Relaxed surfaces of Sc2GeO5 (C2/c)

Miller indices refer to the conventional cell with roughly a = 14.1 Å, b = 6.5 Å, c = 10.1 Å, beta = 122.2°. A slab's termination, or an adsorbate's site, needn't be the most stable one. Unless it was free, the lattice is the bulk crystal's, which may come from another functional.

A (10-1) slab with OH added as an adsorbate (8 Ge, 1 H, 41 O and 16 Sc atoms, net moment 1 μB), relaxed in r2SCAN with the first 34 atoms held:
66
Lattice="6.5336 0 0 0 12.424 0 0 0 24.6308" pbc="T T F"
O 4.718 2.097 6.334
O 5.082 8.309 6.334
O 3.99 4.986 6.401
O 5.81 11.198 6.401
Sc 4.594 0.224 6.933
Sc 5.206 6.436 6.933
Ge 4.083 3.452 7.21
Ge 5.717 9.664 7.21
O 0.534 5.821 7.346
O 2.733 12.033 7.346
O 2.585 2.966 8.005
O 0.681 9.178 8.005
Sc 0.745 3.957 8.246
Sc 2.521 10.169 8.246
O 5.196 3.873 8.565
O 4.605 10.085 8.565
O 0.535 1.823 8.77
O 2.732 8.035 8.77
O 4.469 0.825 8.944
Sc 2.396 0.912 8.919
O 5.332 7.037 8.944
Sc 0.871 7.124 8.919
Ge 5.84 1.362 9.906
O 0.732 5.018 9.872
Ge 3.961 7.574 9.906
O 2.535 11.23 9.872
Sc 4.88 4.518 10.535
Sc 4.92 10.73 10.535
O 3.483 6.08 10.675
O 6.318 12.292 10.675
O 2.216 1.143 11.024
O 1.051 7.355 11.024
O 5.483 2.562 11.107
O 4.318 8.774 11.107
O 3.053 3.839 11.389
O 0.203 10.058 11.455
Sc 1.638 5.386 11.608
Sc 1.625 11.613 11.6
Ge 2.596 2.362 12.188
Ge 0.684 8.563 12.214
O 3.996 11.127 12.247
O 5.812 4.924 12.257
O 1.206 2.923 13.106
Sc 5.677 2.805 13.214
Sc 4.132 9.033 13.215
O 2.054 9.142 13.158
O 3.836 1.816 13.267
O 5.985 8.068 13.333
O 1.935 12.207 13.616
O 1.322 6.012 13.653
Sc 5.707 5.961 13.888
Sc 4.051 12.199 13.863
O 5.885 0.806 14.153
O 3.909 7.085 14.207
O 3.459 4.249 14.525
O 6.072 4.112 14.802
O 3.835 10.352 14.775
Ge 0.861 0.37 14.952
Ge 2.375 6.666 14.95
Sc 1.478 3.628 15.081
Sc 1.925 9.885 15.147
H 4.15 4.029 15.175
O 1.536 1.773 15.718
O 1.707 8.034 15.765
O 0.772 11.316 15.855
O 2.363 5.285 16.084

A (10-1) slab with OH added as an adsorbate (8 Ge, 1 H, 41 O and 16 Sc atoms, net moment 1 μB), relaxed in r2SCAN with the first 34 atoms held:
66
Lattice="6.5336 0 0 0 12.424 0 0 0 24.6308" pbc="T T F"
O 4.718 2.097 6.334
O 5.082 8.309 6.334
O 3.99 4.986 6.401
O 5.81 11.198 6.401
Sc 4.594 0.224 6.933
Sc 5.206 6.436 6.933
Ge 4.083 3.452 7.21
Ge 5.717 9.664 7.21
O 0.534 5.821 7.346
O 2.733 12.033 7.346
O 2.585 2.966 8.005
O 0.681 9.178 8.005
Sc 0.745 3.957 8.246
Sc 2.521 10.169 8.246
O 5.196 3.873 8.565
O 4.605 10.085 8.565
O 0.535 1.823 8.77
O 2.732 8.035 8.77
O 4.469 0.825 8.944
Sc 2.396 0.912 8.919
O 5.332 7.037 8.944
Sc 0.871 7.124 8.919
Ge 5.84 1.362 9.906
O 0.732 5.018 9.872
Ge 3.961 7.574 9.906
O 2.535 11.23 9.872
Sc 4.88 4.518 10.535
Sc 4.92 10.73 10.535
O 3.483 6.08 10.675
O 6.318 12.292 10.675
O 2.216 1.143 11.024
O 1.051 7.355 11.024
O 5.483 2.562 11.107
O 4.318 8.774 11.107
O 0.22 10.048 11.441
O 3.042 3.836 11.458
Sc 1.638 5.393 11.594
Sc 1.606 11.615 11.589
Ge 2.575 2.342 12.227
Ge 0.687 8.554 12.215
O 5.802 4.89 12.281
O 4.01 11.103 12.267
O 1.208 2.848 13.209
Sc 5.665 2.824 13.201
Sc 4.142 9 13.202
O 2.063 9.086 13.179
O 3.809 1.858 13.348
O 6.001 8.118 13.365
O 1.353 6.054 13.545
O 1.92 12.199 13.588
Sc 4.017 12.179 13.882
Sc 5.806 5.986 13.99
O 5.849 0.715 14.146
O 3.942 6.989 14.144
O 6.001 4.037 14.79
O 3.794 10.301 14.8
Ge 0.811 0.242 14.932
Ge 2.461 6.407 14.893
Sc 1.937 9.732 15.145
Sc 1.318 3.454 15.22
O 2.62 4.874 15.67
O 1.467 1.578 15.816
O 1.872 7.798 15.822
O 0.724 11.128 15.754
O 0.03 6.553 15.98
H 6.266 7.271 16.551

A (10-1) slab with OH added as an adsorbate (8 Ge, 1 H, 41 O and 16 Sc atoms, net moment 1 μB), relaxed in r2SCAN with the first 34 atoms held:
66
Lattice="6.5336 0 0 0 12.424 0 0 0 24.6308" pbc="T T F"
O 4.718 2.097 6.334
O 5.082 8.309 6.334
O 3.99 4.986 6.401
O 5.81 11.198 6.401
Sc 4.594 0.224 6.933
Sc 5.206 6.436 6.933
Ge 4.083 3.452 7.21
Ge 5.717 9.664 7.21
O 0.534 5.821 7.346
O 2.733 12.033 7.346
O 2.585 2.966 8.005
O 0.681 9.178 8.005
Sc 0.745 3.957 8.246
Sc 2.521 10.169 8.246
O 5.196 3.873 8.565
O 4.605 10.085 8.565
O 0.535 1.823 8.77
O 2.732 8.035 8.77
O 4.469 0.825 8.944
Sc 2.396 0.912 8.919
O 5.332 7.037 8.944
Sc 0.871 7.124 8.919
Ge 5.84 1.362 9.906
O 0.732 5.018 9.872
Ge 3.961 7.574 9.906
O 2.535 11.23 9.872
Sc 4.88 4.518 10.535
Sc 4.92 10.73 10.535
O 3.483 6.08 10.675
O 6.318 12.292 10.675
O 2.216 1.143 11.024
O 1.051 7.355 11.024
O 5.483 2.562 11.107
O 4.318 8.774 11.107
O 3.051 3.835 11.462
O 0.225 10.051 11.456
Sc 1.656 5.401 11.594
Sc 1.632 11.606 11.6
Ge 2.573 2.338 12.231
Ge 0.688 8.555 12.225
O 5.801 4.896 12.258
O 4 11.088 12.271
Sc 5.658 2.804 13.195
O 1.203 2.879 13.198
Sc 4.129 9.026 13.199
O 2.055 9.075 13.2
O 3.803 1.893 13.374
O 5.988 8.087 13.353
O 1.334 6.027 13.572
O 1.946 12.271 13.562
Sc 5.777 5.972 13.879
Sc 4.034 12.182 13.953
O 5.888 0.769 14.076
O 3.942 6.936 14.133
O 5.982 4.102 14.787
O 3.797 10.261 14.794
Ge 0.815 0.248 14.89
Ge 2.444 6.462 14.924
Sc 1.297 3.509 15.189
Sc 1.943 9.675 15.208
O 2.519 4.926 15.74
O 0.732 11.153 15.718
O 1.456 1.598 15.821
O 1.798 7.805 15.808
O 3.76 0.47 16.055
H 2.881 0.991 16.133

A (10-1) slab (8 Ge, 40 O and 16 Sc atoms), relaxed in r2SCAN with the first 34 atoms held:
64
Lattice="6.5336 0 0 0 12.424 0 0 0 24.6308" pbc="T T F"
O 4.718 2.097 6.334
O 5.082 8.309 6.334
O 3.99 4.986 6.401
O 5.81 11.198 6.401
Sc 4.594 0.224 6.933
Sc 5.206 6.436 6.933
Ge 4.083 3.452 7.21
Ge 5.717 9.664 7.21
O 0.534 5.821 7.346
O 2.733 12.033 7.346
O 2.585 2.966 8.005
O 0.681 9.178 8.005
Sc 0.745 3.957 8.246
Sc 2.521 10.169 8.246
O 5.196 3.873 8.565
O 4.605 10.085 8.565
O 0.535 1.823 8.77
O 2.732 8.035 8.77
O 4.469 0.825 8.944
Sc 2.396 0.912 8.919
O 5.332 7.037 8.944
Sc 0.871 7.124 8.919
Ge 5.84 1.362 9.906
O 0.732 5.018 9.872
Ge 3.961 7.574 9.906
O 2.535 11.23 9.872
Sc 4.88 4.518 10.535
Sc 4.92 10.73 10.535
O 3.483 6.08 10.675
O 6.318 12.292 10.675
O 2.216 1.143 11.024
O 1.051 7.355 11.024
O 5.483 2.562 11.107
O 4.318 8.774 11.107
O 3.051 3.837 11.453
O 0.214 10.049 11.457
Sc 1.652 5.4 11.595
Sc 1.615 11.61 11.595
Ge 2.573 2.344 12.225
Ge 0.693 8.554 12.226
O 5.804 4.903 12.256
O 3.995 11.116 12.255
Sc 5.663 2.794 13.212
O 1.204 2.886 13.187
Sc 4.136 9.007 13.212
O 2.063 9.096 13.186
O 3.801 1.885 13.363
O 5.996 8.095 13.361
O 1.333 6.049 13.569
O 1.932 12.26 13.569
Sc 5.784 5.963 13.881
Sc 4.015 12.174 13.881
O 5.856 0.745 14.119
O 3.941 6.958 14.122
O 5.994 4.099 14.783
O 3.805 10.313 14.782
Ge 0.819 0.263 14.92
Ge 2.445 6.477 14.922
Sc 1.324 3.493 15.198
Sc 1.941 9.706 15.197
O 2.535 4.946 15.735
O 0.725 11.156 15.732
O 1.443 1.621 15.799
O 1.819 7.836 15.799

A (10-1) slab (8 Ge, 40 O and 16 Sc atoms), relaxed in HSE06+D4 with the first 34 atoms held:
64
Lattice="6.5336 0 0 0 12.424 0 0 0 24.6308" pbc="T T F"
O 4.718 2.097 6.334
O 5.082 8.309 6.334
O 3.99 4.986 6.401
O 5.81 11.198 6.401
Sc 4.594 0.224 6.933
Sc 5.206 6.436 6.933
Ge 4.083 3.452 7.21
Ge 5.717 9.664 7.21
O 0.534 5.821 7.346
O 2.733 12.033 7.346
O 2.585 2.966 8.005
O 0.681 9.178 8.005
Sc 0.745 3.957 8.246
Sc 2.521 10.169 8.246
O 5.196 3.873 8.565
O 4.605 10.085 8.565
O 0.535 1.823 8.77
O 2.732 8.035 8.77
O 4.469 0.825 8.944
Sc 2.396 0.912 8.919
O 5.332 7.037 8.944
Sc 0.871 7.124 8.919
Ge 5.84 1.362 9.906
O 0.732 5.018 9.872
Ge 3.961 7.574 9.906
O 2.535 11.23 9.872
Sc 4.88 4.518 10.535
Sc 4.92 10.73 10.535
O 3.483 6.08 10.675
O 6.318 12.292 10.675
O 2.216 1.143 11.024
O 1.051 7.355 11.024
O 5.483 2.562 11.107
O 4.318 8.774 11.107
O 3.045 3.834 11.429
O 0.222 10.046 11.429
Sc 1.678 5.409 11.57
Sc 1.589 11.621 11.57
Ge 2.573 2.349 12.209
Ge 0.694 8.561 12.209
O 5.765 4.883 12.255
O 4.036 11.095 12.255
Sc 5.661 2.804 13.19
O 1.2 2.882 13.161
Sc 4.139 9.016 13.19
O 2.067 9.094 13.161
O 3.804 1.891 13.338
O 5.996 8.103 13.338
O 1.334 6.053 13.518
O 1.933 12.265 13.518
Sc 5.788 5.963 13.853
Sc 4.012 12.175 13.853
O 5.849 0.73 14.079
O 3.952 6.942 14.079
O 6.016 4.104 14.756
O 3.784 10.316 14.756
Ge 0.811 0.244 14.864
Ge 2.455 6.456 14.864
Sc 1.326 3.468 15.162
Sc 1.941 9.68 15.162
O 1.438 1.595 15.746
O 2.546 4.917 15.654
O 1.829 7.807 15.746
O 0.72 11.129 15.654

A (10-1) slab with OH added as an adsorbate (8 Ge, 1 H, 41 O and 16 Sc atoms, net moment 1 μB), relaxed in HSE06+D4 with the first 34 atoms held:
66
Lattice="6.5336 0 0 0 12.424 0 0 0 24.6308" pbc="T T F"
O 4.718 2.097 6.334
O 5.082 8.309 6.334
O 3.99 4.986 6.401
O 5.81 11.198 6.401
Sc 4.594 0.224 6.933
Sc 5.206 6.436 6.933
Ge 4.083 3.452 7.21
Ge 5.717 9.664 7.21
O 0.534 5.821 7.346
O 2.733 12.033 7.346
O 2.585 2.966 8.005
O 0.681 9.178 8.005
Sc 0.745 3.957 8.246
Sc 2.521 10.169 8.246
O 5.196 3.873 8.565
O 4.605 10.085 8.565
O 0.535 1.823 8.77
O 2.732 8.035 8.77
O 4.469 0.825 8.944
Sc 2.396 0.912 8.919
O 5.332 7.037 8.944
Sc 0.871 7.124 8.919
Ge 5.84 1.362 9.906
O 0.732 5.018 9.872
Ge 3.961 7.574 9.906
O 2.535 11.23 9.872
Sc 4.88 4.518 10.535
Sc 4.92 10.73 10.535
O 3.483 6.08 10.675
O 6.318 12.292 10.675
O 2.216 1.143 11.024
O 1.051 7.355 11.024
O 5.483 2.562 11.107
O 4.318 8.774 11.107
O 3.048 3.835 11.373
O 0.211 10.055 11.427
Sc 1.662 5.397 11.581
Sc 1.597 11.626 11.572
Ge 2.592 2.366 12.179
O 5.783 4.91 12.247
Ge 0.685 8.569 12.198
O 4.038 11.103 12.248
O 1.197 2.912 13.088
O 2.057 9.135 13.138
O 3.836 1.818 13.246
Sc 5.673 2.805 13.187
Sc 4.134 9.041 13.195
O 5.983 8.081 13.31
O 1.321 6.02 13.603
O 1.937 12.22 13.558
Sc 5.721 5.967 13.85
Sc 4.046 12.199 13.832
O 5.878 0.792 14.1
O 3.917 7.062 14.164
O 3.405 4.24 14.51
O 3.815 10.356 14.749
O 6.06 4.117 14.767
Ge 0.851 0.349 14.887
Ge 2.385 6.642 14.898
Sc 1.455 3.596 15.055
H 4.12 4.031 15.131
Sc 1.926 9.853 15.118
O 1.509 1.743 15.675
O 1.728 8.006 15.721
O 0.754 11.286 15.764
O 2.337 5.265 16.037
